Relaxed point defects in In4Sn3O12 (P-1)

Each is one defect in a periodic cell, named by the atoms that it adds and removes. Nearby atoms may have rearranged, and its site needn't be the most stable one. Unless it was free, the lattice is the bulk crystal's, which may come from another functional.

One O vacancy (In24O71Sn18, charge +2), loosely relaxed in r2SCAN:
113
Lattice="-7.1883 6.1933 -0.009 2.0948 2.4185 -12.0969 -11.3367 -6.1997 -0.0059" pbc="T T T"
O -4.851 3.342 -11.702
O -8.833 4.867 -11.682
O -10.008 -2.868 -11.575
O -7.804 -1.347 -11.625
O -11.029 3.333 -11.624
O -2.641 4.847 -11.642
In -12.917 4.239 -11.487
In -6.737 4.247 -11.508
In -0.569 4.22 -11.456
Sn -4.739 1.323 -11.061
Sn -10.944 1.306 -10.963
O -6.815 1.586 -10.965
O -0.698 1.586 -10.953
Sn -5.797 7.498 -10.978
O -13.041 1.585 -10.934
O -4.484 -0.511 -10.207
O -5.451 5.65 -10.189
O -10.611 -0.549 -10.124
In -9.824 4.438 -9.894
In -3.615 4.422 -9.858
In -8.776 -1.792 -9.833
O -3.446 2.214 -9.703
O -15.826 2.2 -9.579
O -9.61 2.215 -9.627
O -7.456 3.867 -9.458
O -6.437 -2.349 -9.408
O -1.257 3.846 -9.394
Sn -1.533 1.825 -9.071
Sn -7.635 1.874 -9.109
Sn -13.854 1.843 -9.042
O -7.981 -0.113 -8.733
O -14.235 -0.118 -8.557
O 0.373 1.31 -8.579
O -9.092 6.049 -8.623
O -11.958 1.354 -8.545
O -5.785 1.368 -8.469
In -5.502 -0.764 -8.289
In -6.483 5.372 -8.298
In -11.659 -0.796 -8.246
O -10.845 4.232 -7.978
O -4.621 4.181 -7.954
O -9.658 -1.936 -7.757
In -9.584 -3.995 -7.346
In -10.588 2.296 -7.254
O -8.39 1.935 -7.081
O -2.222 2.064 -7.108
O -14.656 2.21 -7.068
In -4.423 2.245 -7.143
Sn -8.595 -0.333 -6.814
Sn -14.822 -0.728 -6.665
Sn -2.481 -0.637 -6.683
O -12.799 -1.367 -6.556
O -6.754 -1.33 -6.573
O -10.505 0.224 -6.561
O -7.655 4.844 -6.615
O -5.309 6.368 -6.574
O -4.338 0.157 -6.492
O -10.944 -3.857 -5.591
O -12.046 2.202 -5.6
O -9.767 3.755 -5.579
O -5.983 2.2 -5.532
Sn -13.791 3.106 -5.499
O -3.603 3.709 -5.522
Sn -7.773 3.123 -5.429
Sn -1.558 3.057 -5.422
O -14.165 0.287 -4.987
O -1.771 0.359 -4.993
In -6.811 6.342 -4.984
In -11.993 0.118 -4.916
O -8.053 0.081 -4.914
In -5.844 0.153 -4.838
O -5.555 -1.823 -4.167
O -6.634 4.408 -4.156
O -11.758 -1.812 -4.115
O -7.629 -3.507 -3.78
In -10.861 3.178 -3.831
In -4.76 3.201 -3.814
In -9.977 -3.065 -3.723
O -16.876 1.004 -3.583
O -10.679 1.038 -3.566
O -4.459 1.069 -3.557
O -8.414 2.532 -3.538
O -2.171 2.558 -3.501
Sn -14.965 0.565 -3.098
Sn -8.784 0.555 -3.042
Sn -2.552 0.583 -3.045
O -9.03 -1.47 -2.686
O -15.157 -1.445 -2.657
O -9.976 4.755 -2.694
O -13.041 0.248 -2.451
O -6.819 0.196 -2.495
O -0.655 0.192 -2.357
In -6.651 -2.008 -2.293
In -12.834 -1.993 -2.223
In -7.643 4.191 -2.246
O -12.014 2.934 -1.969
O -11.003 -3.273 -1.865
O -5.814 2.95 -1.923
O -9.594 0.839 -1.177
O -15.759 0.927 -1.229
O -3.396 0.856 -1.172
Sn -10.666 -5.114 -1.053
Sn -11.689 1.1 -1.118
Sn -5.483 1.098 -1.138
In -15.863 -1.858 -0.611
In -9.707 -1.845 -0.612
In -3.512 -1.824 -0.647
O -7.609 -2.452 -0.502
O -11.591 -0.918 -0.461
O -5.4 -0.926 -0.513
O -8.618 3.756 -0.457
O -13.773 -2.455 -0.413
O -6.393 5.278 -0.399

One Sn vacancy (In24O72Sn17, charge -4), loosely relaxed in r2SCAN:
113
Lattice="-7.1883 6.1933 -0.009 2.0948 2.4185 -12.0969 -11.3367 -6.1997 -0.0059" pbc="T T T"
O -10.045 -2.901 -11.72
O -7.833 -1.374 -11.692
O -11.04 3.332 -11.661
O -8.839 4.855 -11.624
O -2.638 4.894 -11.649
O -4.807 3.383 -11.547
In -12.928 4.226 -11.492
In -0.547 4.265 -11.45
In -6.744 4.212 -11.447
Sn -10.952 1.317 -10.977
O -13.036 1.538 -11.014
O -6.828 1.709 -11.03
Sn -5.764 7.508 -10.986
Sn -4.768 1.34 -10.892
O -0.66 1.577 -10.913
O -10.591 -0.528 -10.243
O -4.462 -0.537 -10.155
O -5.456 5.666 -10.177
In -8.719 -1.755 -9.798
O -15.692 2.187 -9.812
O -9.547 2.224 -9.778
In -9.799 4.413 -9.828
In -3.581 4.428 -9.845
O -3.351 2.218 -9.656
O -6.352 -2.424 -9.474
O -7.432 3.866 -9.429
O -1.279 3.886 -9.437
Sn -13.814 1.796 -9.094
Sn -7.653 1.819 -9.076
O -7.694 -0.165 -8.952
Sn -1.428 1.864 -9.013
O -11.865 1.367 -8.707
O -5.666 1.477 -8.674
O -14.211 -0.147 -8.634
O -9.04 6.06 -8.593
O 0.461 1.318 -8.512
In -5.636 -0.76 -8.296
O -9.967 -2.203 -8.224
In -11.492 -0.796 -8.212
In -6.502 5.391 -8.241
O -10.805 4.163 -7.957
O -4.62 4.242 -7.96
O -14.526 2.014 -7.163
In -10.592 2.202 -7.178
O -8.423 2.244 -7.241
In -4.363 2.287 -7.228
In -9.55 -3.869 -7.122
O -2.207 2.139 -7.125
Sn -14.802 -0.621 -6.694
Sn -9.669 5.439 -6.685
O -12.844 -1.359 -6.621
O -10.613 0.229 -6.558
O -4.256 0.223 -6.616
O -6.436 -1.36 -6.501
O -7.655 4.85 -6.537
O -5.307 6.39 -6.496
O -5.89 2.287 -5.679
O -11.178 -4.017 -5.534
O -8.78 -2.699 -5.505
O -12.159 2.288 -5.503
O -9.789 3.681 -5.504
O -3.61 3.774 -5.53
Sn -6.795 -3.035 -5.447
Sn -7.825 2.873 -5.376
Sn -1.618 3.125 -5.426
In -5.875 0.128 -5.067
In -11.964 0.162 -4.985
O -1.894 0.244 -4.96
O -14.152 0.263 -4.955
O -7.898 0.754 -4.851
In -6.893 6.284 -4.926
O -11.81 -1.79 -4.149
O -6.668 4.325 -4.134
O -5.647 -1.73 -4.037
In -4.797 3.176 -3.872
In -9.924 -3.015 -3.845
In -10.978 3.207 -3.801
O -16.877 0.988 -3.556
O -4.558 1.042 -3.626
O -10.728 1.028 -3.49
O -2.25 2.549 -3.509
O -7.35 -3.654 -3.435
O -8.591 2.682 -3.335
Sn -14.942 0.572 -3.078
Sn -2.658 0.574 -3.073
Sn -8.764 0.635 -3.027
O -15.197 -1.453 -2.714
O -9.001 -1.409 -2.682
O -10.113 4.804 -2.616
O -0.703 0.211 -2.45
O -13.056 0.169 -2.364
In -12.813 -2.01 -2.264
In -6.658 -1.992 -2.205
O -6.909 0.203 -2.224
In -7.661 4.215 -2.219
O -10.963 -3.261 -1.954
O -11.998 2.937 -1.879
O -5.811 2.921 -1.926
O -15.768 0.819 -1.185
O -3.438 0.905 -1.177
Sn -10.671 -5.115 -1.139
O -9.603 0.872 -1.144
Sn -11.678 1.078 -1.122
Sn -5.508 1.102 -1.05
In -15.86 -1.841 -0.683
In -3.533 -1.854 -0.58
In -9.682 -1.835 -0.623
O -13.778 -2.466 -0.492
O -11.576 -0.946 -0.479
O -6.43 5.244 -0.529
O -7.615 -2.459 -0.415
O -5.398 -0.923 -0.369
O -8.634 3.745 -0.425

One Sn vacancy (In24O72Sn17, charge -3, atomic moments summing to 0.8 μB), loosely relaxed in r2SCAN:
113
Lattice="-7.1883 6.1933 -0.009 2.0948 2.4185 -12.0969 -11.3367 -6.1997 -0.0059" pbc="T T T"
O -10.038 -2.889 -11.711
O -7.834 -1.367 -11.692
O -11.042 3.328 -11.674
O -4.817 3.391 -11.553
O -8.84 4.855 -11.636
O -2.634 4.889 -11.643
In -12.923 4.242 -11.491
In -6.751 4.217 -11.453
In -0.549 4.257 -11.475
Sn -10.934 1.316 -11.004
O -13.018 1.507 -10.968
O -6.838 1.709 -11.036
Sn -5.767 7.519 -10.989
Sn -4.774 1.348 -10.893
O -0.658 1.571 -10.912
O -10.602 -0.525 -10.229
O -4.46 -0.529 -10.158
O -5.463 5.688 -10.161
In -3.607 4.43 -9.856
In -8.727 -1.739 -9.798
O -15.727 2.221 -9.764
O -9.575 2.221 -9.754
In -9.798 4.427 -9.843
O -3.351 2.227 -9.659
O -6.347 -2.426 -9.475
O -1.255 3.868 -9.455
O -7.439 3.87 -9.432
Sn -13.83 1.808 -9.078
Sn -7.657 1.827 -9.087
Sn -1.434 1.86 -9.018
O -7.693 -0.159 -8.947
O -5.67 1.49 -8.686
O -14.179 -0.159 -8.634
O -11.882 1.355 -8.618
O -9.005 6.061 -8.598
O 0.462 1.369 -8.494
In -11.612 -0.805 -8.283
In -5.648 -0.745 -8.304
In -6.518 5.41 -8.241
O -9.951 -2.092 -8.107
O -10.797 4.192 -7.971
O -4.622 4.251 -7.963
O -14.534 2.015 -7.158
O -8.43 2.212 -7.239
In -10.569 2.259 -7.199
In -4.371 2.293 -7.233
In -9.557 -3.873 -7.1
O -2.209 2.152 -7.13
Sn -14.815 -0.632 -6.69
Sn -9.663 5.458 -6.689
O -12.834 -1.333 -6.601
O -10.631 0.215 -6.593
O -4.253 0.233 -6.626
O -6.412 -1.384 -6.501
O -7.658 4.844 -6.537
O -5.315 6.386 -6.5
O -5.89 2.28 -5.679
O -11.174 -4.026 -5.52
O -8.774 -2.706 -5.499
O -12.135 2.241 -5.541
O -9.793 3.678 -5.52
O -3.601 3.773 -5.529
Sn -6.788 -3.055 -5.448
Sn -7.82 2.866 -5.381
Sn -1.612 3.112 -5.424
In -5.871 0.117 -5.07
O -1.89 0.249 -4.961
O -14.175 0.272 -4.958
In -12.008 0.151 -4.926
O -7.914 0.736 -4.874
In -6.89 6.274 -4.915
O -11.805 -1.798 -4.153
O -5.627 -1.763 -4.054
O -6.663 4.317 -4.131
In -4.793 3.17 -3.869
In -9.917 -3.023 -3.839
In -10.956 3.201 -3.801
O -4.557 1.034 -3.632
O -16.883 0.982 -3.533
O -10.712 1.023 -3.516
O -2.254 2.546 -3.509
O -14.53 2.527 -3.448
O -8.583 2.673 -3.345
Sn -14.947 0.564 -3.066
Sn -2.656 0.57 -3.072
Sn -8.754 0.624 -3.033
O -15.19 -1.459 -2.706
O -8.994 -1.416 -2.69
O -10.109 4.799 -2.622
O -13.039 0.165 -2.396
O -0.703 0.203 -2.439
In -12.813 -2.022 -2.267
In -6.65 -2 -2.213
O -6.894 0.197 -2.248
In -7.655 4.208 -2.216
O -10.963 -3.261 -1.956
O -11.991 2.932 -1.889
O -5.806 2.921 -1.919
O -15.758 0.803 -1.167
O -9.6 0.863 -1.157
O -3.441 0.898 -1.181
Sn -10.664 -5.115 -1.141
Sn -11.674 1.076 -1.132
Sn -5.509 1.098 -1.053
In -15.857 -1.841 -0.672
In -9.676 -1.83 -0.633
In -3.533 -1.849 -0.587
O -13.774 -2.462 -0.488
O -11.573 -0.946 -0.485
O -6.423 5.247 -0.505
O -7.611 -2.454 -0.422
O -5.4 -0.918 -0.365
O -8.631 3.745 -0.424

One In vacancy (In23O72Sn18, charge -3), relaxed in r2SCAN:
113
Lattice="-7.1883 6.1933 -0.009 2.0948 2.4185 -12.0969 -11.3367 -6.1997 -0.0059" pbc="T T T"
O -10.032 -2.878 -11.656
O -4.863 3.311 -11.701
O -2.654 4.849 -11.681
O -7.822 -1.344 -11.608
O -11.02 3.344 -11.607
O -8.829 4.864 -11.639
In -0.576 4.21 -11.495
In -6.727 4.257 -11.469
In -12.935 4.206 -11.438
O -0.772 1.683 -11.062
Sn -10.933 1.306 -10.957
Sn -4.751 1.313 -11.01
O -13.001 1.583 -10.941
O -6.834 1.565 -10.933
Sn -5.833 7.519 -10.889
O -5.396 5.614 -10.253
O -10.606 -0.55 -10.22
O -4.465 -0.527 -10.176
O -15.628 2.223 -9.886
In -3.586 4.402 -9.873
In -8.78 -1.827 -9.794
In -9.787 4.417 -9.842
O -9.554 2.217 -9.694
O -3.392 2.205 -9.739
O -6.384 -2.362 -9.376
O -7.41 3.883 -9.426
O -1.253 3.855 -9.44
Sn -1.454 1.835 -9.081
Sn -13.84 1.818 -9.021
Sn -7.634 1.863 -9.031
O 0.47 1.284 -8.867
O -14.166 -0.17 -8.69
O -7.944 -0.125 -8.575
O -1.934 -0.114 -8.599
O -11.868 1.336 -8.598
O -5.713 1.411 -8.539
In -11.6 -0.828 -8.274
In -5.512 -0.748 -8.267
In -6.395 5.466 -8.254
O -9.793 -1.941 -7.963
O -10.831 4.198 -7.958
O -4.573 4.218 -8.001
O -2.206 2.135 -7.153
O -8.424 2.182 -7.151
In -10.594 2.253 -7.177
In -4.383 2.32 -7.168
O -14.377 1.816 -7.042
Sn -8.679 -0.792 -6.681
Sn -14.81 -0.471 -6.711
Sn -9.678 5.515 -6.687
O -6.626 -1.391 -6.584
O -12.826 -1.254 -6.579
O -7.689 4.872 -6.623
O -10.458 0.204 -6.49
O -4.316 0.203 -6.545
O -5.364 6.238 -6.505
O -5.958 2.254 -5.586
O -3.609 3.78 -5.553
O -12.102 2.246 -5.533
O -9.804 3.744 -5.526
O -11.21 -3.957 -5.397
O -8.688 -2.372 -5.384
Sn -14.001 3.016 -5.448
Sn -7.785 3.121 -5.433
Sn -1.622 3.151 -5.43
In -5.872 0.132 -4.951
O -1.862 0.27 -4.978
O -8.024 0.352 -5.025
In -6.818 6.393 -4.994
In -12.008 0.162 -4.932
O -14.171 0.263 -4.878
O -5.638 -1.801 -4.136
O -11.828 -1.744 -4.106
O -6.66 4.43 -4.15
In -9.972 -3.031 -3.882
In -4.763 3.221 -3.853
In -10.964 3.2 -3.833
O -4.522 1.051 -3.623
O -16.866 1.018 -3.496
O -10.694 1.048 -3.539
O -14.545 2.516 -3.473
O -8.412 2.564 -3.503
O -2.292 2.587 -3.496
Sn -8.779 0.567 -3.082
Sn -2.609 0.589 -3.091
Sn -14.951 0.565 -3.007
O -9.021 -1.444 -2.656
O -10.034 4.764 -2.69
O -15.197 -1.443 -2.644
O -6.853 0.2 -2.461
O -0.715 0.225 -2.403
In -6.667 -2.016 -2.259
O -13.038 0.188 -2.33
In -12.828 -2.018 -2.232
In -7.658 4.218 -2.235
O -5.824 2.931 -1.958
O -10.977 -3.264 -1.908
O -11.985 2.925 -1.916
O -9.58 0.871 -1.172
O -3.445 0.893 -1.229
Sn -10.68 -5.124 -1.106
O -15.77 0.836 -1.123
Sn -11.666 1.085 -1.086
Sn -5.515 1.095 -1.148
In -3.528 -1.839 -0.653
In -9.696 -1.868 -0.616
In -15.884 -1.828 -0.608
O -5.427 -0.94 -0.52
O -6.45 5.242 -0.521
O -13.792 -2.457 -0.45
O -7.611 -2.477 -0.45
O -11.563 -0.93 -0.425
O -8.647 3.756 -0.445

One In vacancy (In23O72Sn18, charge -2, atomic moments summing to 0.9 μB), loosely relaxed in r2SCAN:
113
Lattice="-7.1883 6.1933 -0.009 2.0948 2.4185 -12.0969 -11.3367 -6.1997 -0.0059" pbc="T T T"
O -10.038 -2.894 -11.677
O -4.859 3.328 -11.69
O -2.647 4.853 -11.687
O -7.832 -1.346 -11.619
O -11.016 3.358 -11.6
O -8.819 4.871 -11.641
In -6.734 4.251 -11.482
In -0.556 4.254 -11.489
In -12.934 4.215 -11.443
Sn -4.763 1.313 -11.017
O -13.005 1.588 -10.954
Sn -5.736 7.512 -11
Sn -10.932 1.322 -10.948
O -0.678 1.528 -10.9
O -6.837 1.562 -10.931
O -10.612 -0.547 -10.222
O -4.456 -0.516 -10.167
O -5.44 5.646 -10.229
O -15.648 2.207 -9.864
In -3.604 4.417 -9.891
In -8.781 -1.827 -9.8
In -9.779 4.429 -9.847
O -9.554 2.222 -9.685
O -3.419 2.213 -9.734
O -1.254 3.845 -9.456
O -6.387 -2.36 -9.384
O -7.413 3.868 -9.436
Sn -13.83 1.819 -9.034
Sn -7.643 1.846 -9.031
Sn -1.536 1.873 -9.032
O 0.474 1.353 -8.822
O -14.161 -0.17 -8.715
O -7.96 -0.14 -8.578
O -1.857 -0.102 -8.582
O -11.862 1.344 -8.612
O -5.728 1.405 -8.521
In -11.604 -0.824 -8.273
In -5.507 -0.75 -8.262
In -6.422 5.392 -8.258
O -9.807 -1.965 -7.97
O -10.805 4.214 -7.962
O -4.581 4.218 -8.013
In -10.586 2.256 -7.183
O -14.375 1.801 -7.056
O -2.235 2.146 -7.13
O -8.417 2.168 -7.146
In -4.417 2.327 -7.142
Sn -8.682 -0.801 -6.682
Sn -14.813 -0.435 -6.731
Sn -9.678 5.511 -6.673
O -6.626 -1.402 -6.588
O -12.841 -1.245 -6.59
O -7.691 4.855 -6.613
O -5.39 6.283 -6.575
O -10.459 0.2 -6.502
O -4.314 0.204 -6.536
O -5.953 2.24 -5.558
O -3.629 3.801 -5.553
O -12.104 2.249 -5.546
Sn -14.002 3.011 -5.453
O -9.803 3.736 -5.523
O -11.234 -3.95 -5.402
O -8.697 -2.396 -5.408
Sn -7.786 3.102 -5.428
Sn -1.642 3.171 -5.419
O -8.02 0.33 -5.019
O -1.866 0.27 -4.97
In -6.823 6.397 -4.999
In -5.867 0.125 -4.936
In -12.015 0.172 -4.942
O -14.19 0.272 -4.891
O -6.649 4.434 -4.165
O -5.635 -1.803 -4.136
O -11.845 -1.737 -4.116
In -9.981 -3.021 -3.895
In -10.972 3.197 -3.834
In -4.752 3.216 -3.843
O -4.533 1.033 -3.56
O -16.871 1.025 -3.505
O -10.693 1.05 -3.548
O -14.54 2.519 -3.479
O -8.395 2.55 -3.504
O -2.32 2.587 -3.487
Sn -8.781 0.558 -3.083
Sn -2.607 0.58 -3.076
Sn -14.951 0.573 -3.014
O -9.027 -1.45 -2.662
O -10.024 4.753 -2.689
O -15.191 -1.433 -2.649
O -6.86 0.184 -2.432
O -0.707 0.223 -2.405
In -6.667 -2.023 -2.261
O -13.037 0.199 -2.338
In -7.65 4.212 -2.268
In -12.83 -2.002 -2.237
O -5.812 2.933 -1.951
O -10.985 -3.246 -1.921
O -11.983 2.935 -1.909
O -3.414 0.813 -1.164
O -9.585 0.864 -1.175
Sn -5.499 1.087 -1.153
Sn -10.667 -5.102 -1.137
O -15.766 0.849 -1.133
Sn -11.671 1.09 -1.088
In -9.702 -1.858 -0.623
In -15.862 -1.826 -0.624
In -3.518 -1.837 -0.645
O -13.784 -2.451 -0.454
O -5.402 -0.936 -0.478
O -8.63 3.765 -0.469
O -6.424 5.25 -0.542
O -7.611 -2.467 -0.448
O -11.569 -0.923 -0.42

One interstitial O atom (In24O73Sn18, charge -2), loosely relaxed in r2SCAN:
115
Lattice="-7.1883 6.1933 -0.009 2.0948 2.4185 -12.0969 -11.3367 -6.1997 -0.0059" pbc="T T T"
O -10.879 3.265 -11.764
O -10.023 -2.853 -11.685
O -7.657 -1.663 -11.701
O -8.793 4.901 -11.652
O -2.569 4.961 -11.66
O -4.71 3.455 -11.636
In -12.8 4.059 -11.479
In -6.701 4.21 -11.465
In -0.578 4.221 -11.441
Sn -10.661 1.229 -11.081
O -6.651 1.841 -11.097
Sn -4.7 1.302 -11
Sn -5.756 7.541 -10.988
O -12.852 1.614 -10.893
O -0.678 1.631 -10.933
O -8.727 0.473 -10.762
O -4.411 -0.56 -10.189
O -5.503 5.67 -10.177
O -10.895 -0.602 -10.12
In -8.813 -1.627 -9.928
In -9.783 4.439 -9.867
In -3.607 4.429 -9.894
O -15.757 2.251 -9.704
O -3.444 2.171 -9.635
O -9.827 2.312 -9.47
O -7.509 3.79 -9.454
O -6.338 -2.363 -9.406
O -1.38 3.828 -9.374
Sn -7.776 1.716 -9.227
Sn -13.83 1.845 -9.058
Sn -1.497 1.832 -9.034
O -14.304 -0.131 -8.632
O -5.816 1.327 -8.636
O 0.42 1.359 -8.553
O -9.001 6.042 -8.603
O -7.94 -0.223 -8.453
In -5.526 -0.788 -8.266
In -6.548 5.377 -8.307
In -11.704 -0.81 -8.218
O -12.101 1.285 -8.226
O -9.821 -1.976 -7.973
O -4.668 4.185 -7.991
O -10.837 4.27 -7.915
In -4.464 2.242 -7.26
In -9.582 -3.924 -7.222
O -8.413 2.085 -7.167
In -10.579 2.278 -7.228
O -14.636 2.142 -7.144
O -2.256 2.053 -7.108
Sn -14.853 -0.701 -6.716
Sn -9.68 5.528 -6.682
O -12.847 -1.364 -6.563
Sn -8.657 -0.701 -6.621
O -7.663 4.858 -6.59
O -5.339 6.361 -6.563
O -6.605 -1.361 -6.507
O -10.465 0.175 -6.473
O -4.317 0.218 -6.538
O -11.102 -3.991 -5.592
O -5.947 2.215 -5.6
O -3.615 3.73 -5.551
O -8.791 -2.455 -5.508
O -12.114 2.244 -5.51
Sn -7.78 3.065 -5.482
O -9.785 3.743 -5.538
Sn -6.768 -3.129 -5.424
Sn -1.598 3.064 -5.44
O -14.213 0.335 -5.066
O -7.989 0.295 -4.951
O -1.828 0.28 -4.971
In -5.822 0.133 -4.913
In -12.014 0.162 -4.9
In -6.842 6.328 -4.947
O -11.734 -1.812 -4.185
O -6.603 4.392 -4.176
O -5.629 -1.791 -4.098
In -4.762 3.191 -3.858
In -9.88 -3.003 -3.789
In -10.94 3.216 -3.847
O -16.854 1.012 -3.563
O -4.452 1.062 -3.604
O -7.442 -3.639 -3.512
O -10.64 1.063 -3.55
O -2.143 2.53 -3.514
O -8.351 2.56 -3.546
Sn -14.924 0.533 -3.132
Sn -2.559 0.566 -3.053
Sn -8.724 0.584 -3.042
O -15.07 -1.5 -2.739
O -10.004 4.755 -2.674
O -8.946 -1.421 -2.607
O -12.979 0.272 -2.636
O -6.788 0.227 -2.416
O -0.636 0.153 -2.425
In -12.741 -1.977 -2.307
In -7.616 4.152 -2.254
In -6.671 -2.003 -2.225
O -10.896 -3.321 -1.903
O -11.987 2.98 -1.949
O -5.762 2.966 -1.946
Sn -11.6 1.128 -1.264
O -15.647 0.647 -1.225
O -3.4 0.866 -1.181
O -9.503 1.11 -1.243
Sn -10.588 -5.19 -1.139
Sn -5.462 1.139 -1.114
O -11.471 -0.851 -0.869
In -3.488 -1.837 -0.614
In -15.728 -1.738 -0.628
O -13.643 -2.426 -0.487
In -9.687 -1.959 -0.499
O -5.384 -0.92 -0.457
O -7.586 -2.552 -0.427
O -8.585 3.807 -0.441
O -6.35 5.236 -0.438

One interstitial O atom (In24O73Sn18, charge -1, atomic moments summing to 0.9 μB), loosely relaxed in r2SCAN:
115
Lattice="-7.1883 6.1933 -0.009 2.0948 2.4185 -12.0969 -11.3367 -6.1997 -0.0059" pbc="T T T"
O -10.901 3.295 -11.768
O -10.005 -2.864 -11.678
O -7.68 -1.62 -11.717
O -8.809 4.913 -11.653
O -2.596 4.911 -11.657
O -4.798 3.386 -11.619
In -12.814 4.094 -11.49
In -0.552 4.222 -11.464
In -6.731 4.256 -11.474
Sn -10.708 1.287 -11.1
O -6.791 1.751 -11.077
Sn -4.746 1.308 -10.976
Sn -5.757 7.534 -10.987
O -12.856 1.588 -10.897
O -0.676 1.63 -10.939
O -8.716 0.479 -10.73
O -4.428 -0.555 -10.185
O -5.493 5.666 -10.183
O -10.718 -0.566 -10.14
In -8.724 -1.73 -9.882
In -3.618 4.431 -9.884
In -9.786 4.454 -9.865
O -15.733 2.221 -9.715
O -3.42 2.2 -9.649
O -9.802 2.323 -9.497
O -7.484 3.811 -9.454
O -6.375 -2.36 -9.423
O -1.293 3.865 -9.404
Sn -7.775 1.767 -9.14
Sn -13.814 1.827 -9.049
Sn -1.478 1.85 -9.045
O -5.789 1.35 -8.675
O -14.293 -0.143 -8.629
O 0.438 1.37 -8.562
O -8.997 6.056 -8.606
O -7.942 -0.2 -8.46
In -5.519 -0.784 -8.269
O -12.07 1.278 -8.253
In -6.537 5.393 -8.296
In -11.646 -0.8 -8.229
O -9.789 -1.991 -7.968
O -4.666 4.194 -7.986
O -10.832 4.268 -7.925
In -4.449 2.253 -7.256
In -9.571 -3.937 -7.2
In -10.589 2.282 -7.206
O -14.618 2.136 -7.144
O -8.419 2.096 -7.145
O -2.242 2.08 -7.128
Sn -14.84 -0.699 -6.71
Sn -9.675 5.533 -6.688
O -12.827 -1.357 -6.574
Sn -8.644 -0.703 -6.62
O -4.316 0.222 -6.556
O -7.661 4.861 -6.585
O -5.331 6.36 -6.554
O -6.604 -1.363 -6.522
O -10.453 0.169 -6.477
O -11.098 -3.99 -5.585
O -5.945 2.219 -5.609
O -3.61 3.73 -5.553
O -8.779 -2.463 -5.512
O -12.107 2.237 -5.522
Sn -7.771 3.077 -5.467
O -9.784 3.748 -5.541
Sn -13.946 3.062 -5.43
Sn -1.594 3.069 -5.444
O -14.208 0.328 -5.049
O -1.83 0.294 -4.981
In -5.819 0.137 -4.923
In -12.014 0.155 -4.907
O -7.984 0.289 -4.948
In -6.843 6.327 -4.942
O -11.743 -1.814 -4.18
O -6.601 4.39 -4.168
O -5.628 -1.793 -4.112
In -4.761 3.183 -3.855
In -9.892 -3.01 -3.809
In -10.937 3.214 -3.845
O -16.857 1.01 -3.55
O -4.461 1.058 -3.607
O -7.433 -3.64 -3.506
O -10.651 1.06 -3.549
O -2.156 2.533 -3.518
O -8.362 2.556 -3.544
Sn -14.923 0.538 -3.117
Sn -2.569 0.567 -3.06
Sn -8.733 0.582 -3.045
O -15.087 -1.5 -2.726
O -10.006 4.756 -2.68
O -8.971 -1.429 -2.621
O -12.981 0.246 -2.604
O -0.644 0.149 -2.428
O -6.801 0.214 -2.412
In -12.77 -1.993 -2.308
In -7.626 4.147 -2.255
In -6.661 -2.004 -2.226
O -10.929 -3.322 -1.917
O -5.771 2.948 -1.934
O -11.991 2.982 -1.949
Sn -11.605 1.131 -1.26
Sn -10.595 -5.193 -1.156
O -15.655 0.668 -1.214
O -3.405 0.857 -1.182
O -9.518 1.098 -1.241
Sn -5.481 1.116 -1.099
O -11.494 -0.86 -0.795
In -9.698 -1.991 -0.581
In -15.76 -1.769 -0.629
In -3.502 -1.816 -0.621
O -13.667 -2.444 -0.475
O -7.593 -2.519 -0.423
O -5.4 -0.918 -0.437
O -8.597 3.809 -0.444
O -6.36 5.234 -0.447
